Relaxed point defects in FeSi15H14 (P1)

Each is one defect in a periodic cell, named by the atoms that it adds and removes. Nearby atoms may have rearranged, and its site needn't be the most stable one. Unless it was free, the lattice is the bulk crystal's, which may come from another functional.

Mn in place of one Fe atom (FeH28MnSi30, charge +3), loosely relaxed in r2SCAN+rVV10:
60
Lattice="7.6415 6.6761 -0.1526 -0.1921 6.6807 7.8615 7.7772 -6.8332 -0.0486" pbc="T T T"
H 13.489 0.96 0.334
H 9.849 1.272 0.35
H 7.575 4.056 0.324
H 7.807 -2.504 0.446
H 11.441 -2.426 0.407
H 3.779 -2.274 0.527
H 5.598 1.147 0.48
H 2.257 1.282 0.49
H 8.118 0.375 1.188
H 8.384 6.73 1.174
H 6.816 5.952 1.416
H 6.659 -0.678 1.564
Si 13.461 0.909 1.82
Si 9.569 1.074 1.806
Si 7.483 4.287 1.794
Si 7.694 -2.397 1.924
Si 1.972 1.08 1.943
Si 11.452 4.345 1.863
Si 3.67 4.45 1.945
Si 5.66 1.005 1.958
H 7.31 8.013 2.325
H 8.737 -1.189 2.514
Fe 7.655 -0.094 2.583
Si 11.474 -0.107 2.636
Si 13.384 3.206 2.601
Mn 7.722 6.498 2.6
Si 5.553 3.295 2.712
Si 9.52 3.31 2.695
Si 1.817 3.279 2.819
Si 3.786 -0.127 2.879
H 7.049 1.308 2.851
H 6.393 6.701 3.385
H 7.483 5.27 3.542
H 8.714 0.454 3.551
H 8.554 7.349 3.633
H 6.783 -0.812 3.652
Si 13.439 3.154 4.94
Si 7.668 -0.173 4.966
Si 9.549 3.208 5.044
Si 5.706 3.257 5.043
Si 7.655 6.584 4.973
Si 3.744 6.655 5.03
Si 11.477 6.566 5.059
Si 1.858 3.262 5.162
Si 7.595 2.098 5.805
Si 11.494 2.091 5.762
Si 13.388 5.42 5.791
Si 5.659 5.538 5.825
Si 7.546 8.858 5.801
Si 3.798 2.187 5.925
Si 9.537 5.455 5.862
Si 1.791 5.555 5.858
H 7.581 1.982 7.292
H 13.425 5.391 7.28
H 9.453 5.486 7.35
H 1.74 5.629 7.346
H 5.67 5.566 7.317
H 7.506 8.742 7.284
H 3.754 8.915 7.297
H 11.502 8.891 7.258

Mn in place of one Fe atom (FeH28MnSi30, charge +1), loosely relaxed in r2SCAN+rVV10:
60
Lattice="7.6415 6.6761 -0.1526 -0.1921 6.6807 7.8615 7.7772 -6.8332 -0.0486" pbc="T T T"
H 13.139 1.099 0.356
H 7.767 -2.458 0.546
H 11.438 -2.44 0.506
H 9.862 1.237 0.45
H 7.537 4.078 0.493
H 3.744 -2.291 0.621
H 2.258 1.307 0.555
H 5.721 1.256 0.58
H 8.094 6.811 0.974
H 8.18 0.288 1.291
H 6.573 6.01 1.524
H 6.617 -0.683 1.741
H 15.101 1.245 1.68
Si 13.351 0.939 1.821
Si 9.582 1.051 1.909
Si 7.655 -2.381 2.029
Si 1.97 1.084 2.004
Si 7.52 4.331 1.96
Si 3.658 4.445 2.045
Si 11.421 4.377 1.96
H 8.638 5.642 2.022
Si 5.722 1.088 2.057
Mn 7.622 6.732 2.431
H 8.699 -1.224 2.725
Fe 7.667 -0.096 2.698
Si 11.447 -0.132 2.725
Si 13.352 3.221 2.676
Si 9.496 3.253 2.762
Si 5.57 3.358 2.841
Si 3.842 -0.039 2.872
H 7.122 1.337 2.923
Si 1.779 3.273 2.873
H 6.467 6.702 3.533
H 8.76 6.713 3.504
H 8.726 0.462 3.647
H 6.721 -0.708 3.747
Si 7.575 6.595 4.892
Si 13.382 3.175 5.01
Si 7.62 -0.147 5.101
Si 9.52 3.219 5.116
Si 11.44 6.592 5.077
Si 3.701 6.671 5.126
Si 1.816 3.282 5.203
Si 5.668 3.293 5.181
Si 7.526 8.821 5.745
Si 11.462 2.081 5.814
Si 13.357 5.411 5.837
Si 9.478 5.48 5.804
Si 7.587 2.096 5.874
Si 1.767 5.539 5.912
Si 5.655 5.557 5.866
Si 3.746 2.174 5.952
H 7.504 8.614 7.222
H 13.354 5.366 7.327
H 9.373 5.578 7.29
H 3.763 8.93 7.347
H 11.375 8.903 7.283
H 7.583 2.028 7.366
H 1.749 5.585 7.404
H 5.756 5.668 7.353

Mn in place of one Fe atom (FeH28MnSi30, atomic moments summing to 0.9 μB), loosely relaxed in r2SCAN+rVV10:
60
Lattice="7.6415 6.6761 -0.1526 -0.1921 6.6807 7.8615 7.7772 -6.8332 -0.0486" pbc="T T T"
H 13.162 1.145 0.374
H 9.89 1.171 0.439
H 11.475 -2.417 0.51
H 2.239 1.311 0.536
H 7.581 4.09 0.491
H 7.761 -2.466 0.551
H 3.763 -2.313 0.621
H 5.712 1.226 0.585
H 8.179 6.74 1.007
H 8.198 0.285 1.293
H 6.568 5.953 1.564
H 6.642 -0.698 1.734
Si 13.362 0.988 1.844
H 7.346 8.119 1.837
Si 9.617 1.015 1.904
Si 7.67 -2.394 2.036
Si 1.959 1.098 1.992
Si 7.54 4.3 1.967
Si 11.425 4.377 1.962
Si 5.713 1.084 2.066
Si 3.693 4.469 2.052
H 8.638 5.539 2.295
Mn 7.622 6.72 2.447
H 8.697 -1.246 2.737
Fe 7.676 -0.104 2.697
Si 11.489 -0.13 2.705
Si 9.521 3.198 2.721
Si 13.35 3.219 2.664
Si 3.83 -0.051 2.828
Si 1.831 3.273 2.823
Si 5.585 3.32 2.822
H 7.16 1.33 2.894
H 6.463 6.609 3.531
H 8.747 6.974 3.502
H 8.734 0.462 3.64
H 6.724 -0.716 3.733
Si 7.549 6.616 4.917
Si 13.377 3.207 5.011
Si 11.432 6.586 5.031
Si 7.615 -0.141 5.098
Si 9.523 3.22 5.07
Si 3.706 6.666 5.11
Si 1.819 3.308 5.163
Si 5.656 3.301 5.164
Si 9.476 5.483 5.749
Si 7.533 8.839 5.73
Si 11.47 2.08 5.794
Si 13.352 5.431 5.824
Si 7.592 2.103 5.853
Si 3.744 2.164 5.917
Si 1.776 5.554 5.897
Si 5.657 5.551 5.867
H 9.373 5.547 7.238
H 7.535 8.676 7.213
H 11.374 8.878 7.249
H 7.602 2.047 7.345
H 13.348 5.417 7.315
H 3.753 8.94 7.329
H 1.762 5.581 7.391
H 5.748 5.64 7.357

Mn in place of one Fe atom (FeH28MnSi30, charge +2, atomic moments summing to 0.8 μB), loosely relaxed in r2SCAN+rVV10:
60
Lattice="7.6415 6.6761 -0.1526 -0.1921 6.6807 7.8615 7.7772 -6.8332 -0.0486" pbc="T T T"
H 13.295 1.043 0.34
H 11.479 -2.414 0.422
H 9.886 1.215 0.359
H 7.581 4.228 0.396
H 7.748 -2.544 0.455
H 2.041 1.12 0.504
H 5.676 1.209 0.48
H 3.8 -2.289 0.556
H 8.13 0.383 1.198
H 8.562 6.088 1.472
H 6.64 -0.687 1.589
H 6.484 6.105 1.609
H 7.513 7.916 1.702
Si 13.431 0.92 1.82
Si 9.594 1.057 1.817
Si 7.687 -2.43 1.937
Si 7.59 4.383 1.883
Si 11.457 4.357 1.895
Si 1.891 0.999 1.988
Si 5.712 1.033 1.956
Si 3.7 4.445 1.96
H 8.73 -1.211 2.445
Fe 7.664 -0.111 2.585
Si 11.457 -0.114 2.646
Si 13.375 3.211 2.636
Mn 7.623 6.609 2.638
Si 5.616 3.327 2.716
Si 9.531 3.254 2.684
Si 3.825 -0.071 2.83
Si 1.829 3.254 2.777
H 7.102 1.299 2.885
H 8.771 0.335 3.545
H 7.484 5.319 3.534
H 6.451 7.217 3.517
H 6.758 -0.799 3.636
H 8.672 7.346 3.564
Si 7.662 -0.176 4.962
Si 9.55 3.215 5.024
Si 13.414 3.161 4.976
Si 5.697 3.267 5.045
Si 3.727 6.645 5.041
Si 7.603 6.592 4.951
Si 11.471 6.566 5.016
Si 1.86 3.259 5.121
Si 7.61 2.089 5.784
Si 11.473 2.077 5.777
Si 13.394 5.43 5.786
Si 1.785 5.539 5.847
Si 5.652 5.528 5.836
Si 9.527 5.472 5.807
Si 7.565 8.868 5.809
Si 3.795 2.173 5.896
H 11.471 8.898 7.227
H 7.59 1.965 7.271
H 13.423 5.417 7.275
H 9.494 5.512 7.297
H 1.738 5.565 7.337
H 5.648 5.559 7.328
H 7.561 8.798 7.295
H 3.71 8.896 7.315

Mn in place of one Fe atom (Fe3H56MnSi60, charge -1), relaxed in r2SCAN+rVV10:
120
Lattice="-7.5172 -6.6021 -7.7609 7.6529 -6.9072 7.8648 -7.7658 -6.7501 8.066" pbc="T T T"
H -6.93 -6.391 -6.503
Mn -7.548 -6.633 -5.061
H -6.537 -7.789 -4.823
H -6.499 -5.985 -4.108
Si -5.658 -10.054 -2.625
Si -3.765 -6.691 -2.602
Si -9.503 -9.968 -2.536
Si -3.725 -11.175 -1.861
Si -5.728 -7.804 -1.876
Si -3.786 -4.432 -1.911
Si -7.582 -11.167 -1.823
Si -11.41 -11.099 -1.755
Si -1.835 -7.833 -1.826
H -3.695 -11.113 -0.375
H -5.734 -7.831 -0.382
H -3.743 -4.368 -0.424
H -7.564 -11.206 -0.329
H -11.369 -11.037 -0.269
H -1.812 -7.832 -0.333
H 0.083 -9.13 0.649
H -5.415 -5.484 0.643
H -0.019 -2.487 0.58
H -5.356 -12.242 0.687
H -2.01 -12.222 0.715
H -7.62 -9.053 0.748
H -3.877 -8.952 0.716
H -1.983 -5.515 0.678
H -9.615 -12.187 0.825
H -12.984 -12.129 0.788
H 0.615 -6.484 1.393
H -7.031 -13.162 1.539
H -7.098 -6.405 1.489
H -0.923 -14.101 1.758
H -0.997 -7.378 1.825
H -8.644 -14.053 1.981
Si 0.012 -9.086 2.138
Si -5.711 -5.611 2.108
Si -0.057 -2.276 2.062
Si -5.639 -12.376 2.155
Si -1.843 -12.385 2.192
Si -13.366 -12.306 2.232
Si -7.693 -8.997 2.234
Si -3.87 -8.968 2.209
Si -1.947 -5.605 2.166
Si -9.587 -12.286 2.311
H -0.307 -12.035 2.843
Si 1.965 -10.265 2.83
Fe 0.032 -6.789 2.795
Si 1.857 -3.497 2.777
Fe -7.608 -13.465 2.944
Si -5.756 -10.178 2.941
Si -1.966 -10.132 2.923
H 1.007 -7.965 2.93
Fe -7.677 -6.707 2.895
H -0.442 -5.331 2.882
Si -2.002 -3.352 2.872
Si -3.762 -13.492 2.995
H -8.085 -12.008 3.031
Si -9.664 -10.032 3.028
H -6.7 -7.879 3.036
Si -3.844 -6.749 2.96
H -6.63 -14.635 3.089
Si -11.49 -13.411 3.105
H 1.071 -6.187 3.739
H -0.973 -14.09 3.792
H -0.963 -7.336 3.83
H -6.638 -6.11 3.84
H -6.57 -12.865 3.888
H -8.601 -14.007 3.984
Si 0.018 -13.566 5.158
Si 1.929 -10.226 5.188
Si -0.046 -6.81 5.193
Si 3.829 -6.837 5.217
Si -7.686 -13.494 5.346
Si -5.769 -10.146 5.3
Si -1.914 -10.138 5.277
Si -3.878 -6.761 5.321
Si -5.708 -16.9 5.359
Si -9.563 -16.809 5.442
Si -3.8 -13.522 5.356
Si -9.635 -10.056 5.385
Si 1.881 -7.98 5.931
Si 0.005 -11.348 5.987
Si 5.757 -7.99 5.992
Si -5.827 -7.897 6.04
Si -5.749 -14.647 6.087
Si -1.857 -14.65 6.132
Si -3.827 -11.264 6.054
Si -7.707 -11.25 6.088
Si -1.948 -7.918 6.088
Si -7.64 -18.003 6.152
H 1.85 -7.991 7.424
H 0.024 -11.348 7.483
H -3.802 -11.2 7.542
H 5.771 -7.992 7.483
H -5.861 -7.912 7.531
H -7.621 -18.048 7.644
H -5.791 -14.662 7.579
H -1.863 -14.656 7.625
H -7.691 -11.299 7.58
H -1.937 -7.912 7.581
H 3.709 -9.119 8.53
H -5.47 -12.324 8.609
H -2.033 -12.331 8.639
H -0.034 -9.215 8.567
H -3.991 -9.036 8.63
H -3.915 -15.775 8.677
H -1.061 -14.198 9.795
Si 3.724 -9.122 10.023
Si -5.763 -12.443 10.076
Si -1.997 -12.427 10.124
Si -0.109 -9.153 10.053
Si -4.011 -9.041 10.123
Si -3.924 -15.793 10.169
Si 1.835 -10.324 10.761
Si -2.089 -10.176 10.845
Si -3.891 -13.576 10.922
H -0.497 -12.155 10.851
H -1.017 -14.155 11.8
Si -0.102 -13.641 13.165
